Relaxed crystal structures

Ga2SiTe5 (P-3m1), relaxed in r2SCAN+rVV10:
{"group": "P-3m1", "cell": {"a": 3.966, "c": 17.494}, "sites": [["Ga", "2c", 0, 0, 0.3521], ["Si", "1a", 0, 0, 0], ["Te", "1b", 0, 0, 0.5], ["Te", "2d", "1/3", "2/3", 0.0888], ["Te", "2d", "1/3", "2/3", 0.7212]]}

Ga2SiTe5 (Imm2), relaxed in r2SCAN+rVV10:
{"group": "Imm2", "cell": {"a": 4.049, "b": 20.326, "c": 6.077}, "sites": [["Si", "2a", 0, 0, 0], ["Ga", "4d", 0, 0.195, -0.005], ["Te", "2b", 0.5, 0, 0.2632], ["Te", "4d", 0, 0.0948, 0.7363], ["Te", "4d", 0.5, 0.1919, 0.2792]]}

Ga2SiTe5 (Cmc21), relaxed in r2SCAN+rVV10:
{"group": "Cmc2_1", "cell": {"a": 20.292, "b": 7.293, "c": 6.812}, "sites": [["Si", "4a", 0, 0.3512, 0], ["Ga", "8b", 0.1952, 0.3347, 0.0032], ["Te", "4a", 0, 0.3245, 0.3741], ["Te", "8b", 0.0938, 0.163, 0.8664], ["Te", "8b", 0.1917, 0.3139, 0.3946]]}

Ga2SiTe5 (C2/m), relaxed in r2SCAN+rVV10:
{"group": "C2/m", "cell": {"a": 7.189, "b": 20.546, "c": 7.337, "beta": 73.97}, "sites": [["Si", "4i", 0.1441, 0, 0.1409], ["Ga", "8j", 0.1571, 0.1894, 0.144], ["Te", "4i", 0.7796, 0, 0.217], ["Te", "8j", 0.2865, 0.0913, 0.2867], ["Te", "8j", 0.7681, 0.1948, 0.2369]]}

Ga2SiTe5 (I-42d), relaxed in r2SCAN+rVV10:
{"group": "I-42d", "cell": {"a": 5.977, "c": 56.226}, "sites": [["Ga", "4a", 0, 0, 0], ["Ga", "4b", 0, 0, 0.5], ["Ga", "8c", 0, 0, 0.1958], ["Si", "8c", 0, 0, 0.3988], ["Te", "16e", 0.2669, 0.2302, 0.0284], ["Te", "16e", 0.2573, 0.7654, 0.0778], ["Te", "8d", 0.241, 0.25, 0.125]]}

Ga2SiTe5 (P42/m), relaxed in r2SCAN+rVV10:
{"group": "P4_2/m", "cell": {"a": 5.906, "c": 29.222}, "sites": [["Ga", "2e", 0, 0, 0.25], ["Ga", "2f", 0.5, 0.5, 0.25], ["Ga", "4i", 0, 0.5, 0.3556], ["Si", "4h", 0.5, 0.5, 0.4461], ["Te", "8k", 0.2688, 0.2297, 0.3052], ["Te", "8k", 0.2574, 0.7738, 0.401], ["Te", "4j", 0.2674, 0.2622, 0.5]]}

Ga2SiTe5 (C2), relaxed in r2SCAN+rVV10:
{"group": "C2", "cell": {"a": 14.208, "b": 14.4, "c": 10.131, "beta": 90.1}, "sites": [["Ga", "4c", 0.0375, 0, 0.1753], ["Ga", "4c", 0.2077, 0.5666, 0.3712], ["Ga", "4c", 0.2144, 0.8641, 0.3449], ["Ga", "4c", 0.2478, 0.1328, 0.2465], ["Si", "4c", 0.0435, 0.5121, 0.6701], ["Si", "4c", 0.144, 0.1929, 0.9293], ["Te", "2a", 0, 0.2881, 0], ["Te", "2b", 0, 0.3914, 0.5], ["Te", "4c", 0.0555, 0.8282, 0.2303], ["Te", "4c", 0.0814, 0.128, 0.3393], ["Te", "4c", 0.0833, 0.5604, 0.1781], ["Te", "4c", 0.1207, 0.658, 0.5664], ["Te", "4c", 0.1328, 0.0176, 0.938], ["Te", "4c", 0.1721, 0.2107, 0.678], ["Te", "4c", 0.1779, 0.4621, 0.8215], ["Te", "4c", 0.2031, 0.9126, 0.5902], ["Te", "4c", 0.2107, 0.7411, 0.9492]]}

Ga2SiTe5 (P21), relaxed in r2SCAN+rVV10:
{"group": "P2_1", "cell": {"a": 8.413, "b": 6.826, "c": 17.731, "beta": 83.4}, "sites": [["Ga", "2a", 0.4888, -0.003, 0.5698], ["Ga", "2a", 0.9855, 0, 0.5657], ["Ga", "2a", 0.6621, -0.0059, 0.7885], ["Ga", "2a", 0.7705, 0.0005, 0.3584], ["Si", "2a", 0.8863, 0.0054, 0.972], ["Si", "2a", 0.5944, -0.0003, 0.1648], ["Te", "2a", 0.5133, 0.6081, 0.5723], ["Te", "2a", 0.9721, 0.6102, 0.5777], ["Te", "2a", 0.6739, 0.6145, 0.7759], ["Te", "2a", 0.1699, 0.6398, 0.7762], ["Te", "2a", 0.8771, 0.6305, 0.9674], ["Te", "2a", 0.3808, 0.6345, 0.9688], ["Te", "2a", 0.6196, 0.6322, 0.171], ["Te", "2a", 0.0908, 0.6467, 0.1597], ["Te", "2a", 0.7859, 0.6074, 0.3515], ["Te", "2a", 0.2793, 0.6418, 0.3594]]}

Ga2SiTe5 (Cc), relaxed in r2SCAN+rVV10:
{"group": "Cc", "cell": {"a": 7.093, "b": 20.996, "c": 7.09, "beta": 106.83}, "sites": [["Si", "4a", 0.5, 0.0475, 0], ["Ga", "4a", -0.0364, 0.1475, -0.0329], ["Ga", "4a", -0.017, 0.2495, 0.4952], ["Te", "4a", 0.8641, 0.0452, 0.1246], ["Te", "4a", 0.3439, 0.0456, 0.6291], ["Te", "4a", 0.3596, 0.1451, 0.1356], ["Te", "4a", 0.8462, 0.1456, 0.591], ["Te", "4a", 0.3738, 0.2416, 0.602]]}

Ga2SiTe5 (Cc), relaxed in r2SCAN+rVV10:
{"group": "Cc", "cell": {"a": 7.067, "b": 105.501, "c": 7.069, "beta": 106.53}, "sites": [["Si", "4a", 0.4982, 0.0098, -0.0006], ["Si", "4a", -0.0018, 0.0294, -0.0008], ["Si", "4a", 0, 0.0489, 0.5], ["Si", "4a", 0.5025, 0.0684, 0.5037], ["Si", "4a", 0.5158, 0.0878, 0.0001], ["Ga", "4a", -0.018, 0.1078, -0.0318], ["Ga", "4a", 0.001, 0.1282, 0.4961], ["Ga", "4a", 0.5032, 0.1282, 0.0001], ["Ga", "4a", 0.5016, 0.1484, 0.4719], ["Ga", "4a", 0.0014, 0.169, 0.4706], ["Ga", "4a", 0.0023, 0.1892, -0.0018], ["Ga", "4a", 0.5026, 0.189, 0.4988], ["Ga", "4a", 0.501, 0.2092, -0.0289], ["Ga", "4a", 0.0008, 0.2299, -0.0293], ["Ga", "4a", 0.0023, 0.2501, 0.4984], ["Te", "4a", 0.8729, 0.0095, 0.1267], ["Te", "4a", 0.3712, 0.0101, 0.6246], ["Te", "4a", 0.3729, 0.0297, 0.1267], ["Te", "4a", 0.872, 0.029, 0.6246], ["Te", "4a", 0.8734, 0.0494, 0.1253], ["Te", "4a", 0.3748, 0.0485, 0.6267], ["Te", "4a", 0.3669, 0.0689, 0.1292], ["Te", "4a", 0.8764, 0.0688, 0.6301], ["Te", "4a", 0.8812, 0.0873, 0.1236], ["Te", "4a", 0.3658, 0.088, 0.6288], ["Te", "4a", 0.3774, 0.1072, 0.1392], ["Te", "4a", 0.8676, 0.1074, 0.5917], ["Te", "4a", 0.8927, 0.1299, 0.1031], ["Te", "4a", 0.3934, 0.1268, 0.606], ["Te", "4a", 0.3574, 0.1486, 0.098], ["Te", "4a", 0.887, 0.1491, 0.6419], ["Te", "4a", 0.8608, 0.1687, 0.0966], ["Te", "4a", 0.3865, 0.1682, 0.6434], ["Te", "4a", 0.3931, 0.1877, 0.1055], ["Te", "4a", 0.8933, 0.1905, 0.6051], ["Te", "4a", 0.8862, 0.2101, 0.1428], ["Te", "4a", 0.3607, 0.2096, 0.597], ["Te", "4a", 0.3861, 0.2291, 0.1427], ["Te", "4a", 0.8604, 0.2295, 0.5966], ["Te", "4a", 0.393, 0.2486, 0.6052]]}

Ga2SiTe5 (P21), relaxed in r2SCAN+rVV10:
{"group": "P2_1", "cell": {"a": 7.195, "b": 6.83, "c": 10.877, "beta": 70.21}, "sites": [["Si", "2a", 0.7288, 0, 0.1981], ["Ga", "2a", 0.0532, 0.479, 0.192], ["Ga", "2a", 0.1463, -0.0117, 0.3974], ["Te", "2a", 0.343, 0.3532, -0.0085], ["Te", "2a", 0.7037, 0.3661, 0.209], ["Te", "2a", 0.0755, 0.8764, 0.1822], ["Te", "2a", 0.1571, 0.3793, 0.3981], ["Te", "2a", 0.4818, 0.8462, 0.3966]]}

Ga2SiTe5 (Pnnm), relaxed in r2SCAN+rVV10:
{"group": "Pnnm", "cell": {"a": 7.276, "b": 6.986, "c": 20.312}, "sites": [["Si", "4g", 0.1834, 0.1296, 0], ["Ga", "8h", 0.1995, 0.1449, 0.1955], ["Te", "4g", 0.8514, 0.2303, 0], ["Te", "8h", 0.3664, 0.2711, 0.0928], ["Te", "8h", 0.8391, 0.2395, 0.1915]]}

Ga2SiTe5 (Pmmn), relaxed in r2SCAN+rVV10:
{"group": "Pmmn", "origin": 2, "cell": {"a": 4.037, "b": 20.63, "c": 6.222}, "sites": [["Si", "2a", 0.25, 0.25, -0.0569], ["Ga", "4e", 0.25, 0.4346, 0.9606], ["Te", "2b", 0.25, 0.75, 0.797], ["Te", "4e", 0.25, 0.3428, 0.6862], ["Te", "4e", 0.25, 0.5507, 0.7639]]}

Ga2SiTe5 (Cmc21), relaxed in r2SCAN+rVV10:
{"group": "Cmc2_1", "cell": {"a": 20.301, "b": 7.314, "c": 13.549}, "sites": [["Si", "4a", 0, 0.0168, 0], ["Si", "4a", 0, 0.2936, 0.2487], ["Ga", "8b", 0.1953, 0.0141, 0.0021], ["Ga", "8b", 0.1948, 0.3226, 0.2518], ["Te", "4a", 0, 0.9667, 0.1862], ["Te", "4a", 0, 0.3099, 0.4377], ["Te", "8b", 0.0925, 0.491, 0.1858], ["Te", "8b", 0.0961, 0.8082, 0.4318], ["Te", "8b", 0.1921, 0.9722, 0.1973], ["Te", "8b", 0.1915, 0.3378, 0.4489]]}

Ga2SiTe5 (P43), relaxed in r2SCAN+rVV10:
{"group": "P4_3", "cell": {"a": 10.125, "c": 10.244}, "sites": [["Ga", "4a", 0.035, 0.2048, 0], ["Ga", "4a", 0.1219, 0.8244, 0.8749], ["Si", "4a", 0.2817, 0.5003, 0.9576], ["Te", "4a", 0.0432, 0.4439, 0.9126], ["Te", "4a", 0.0637, 0.7828, 0.1234], ["Te", "4a", 0.1104, 0.2086, 0.2484], ["Te", "4a", 0.3136, 0.326, 0.5541], ["Te", "4a", 0.3243, 0.5427, 0.2013]]}
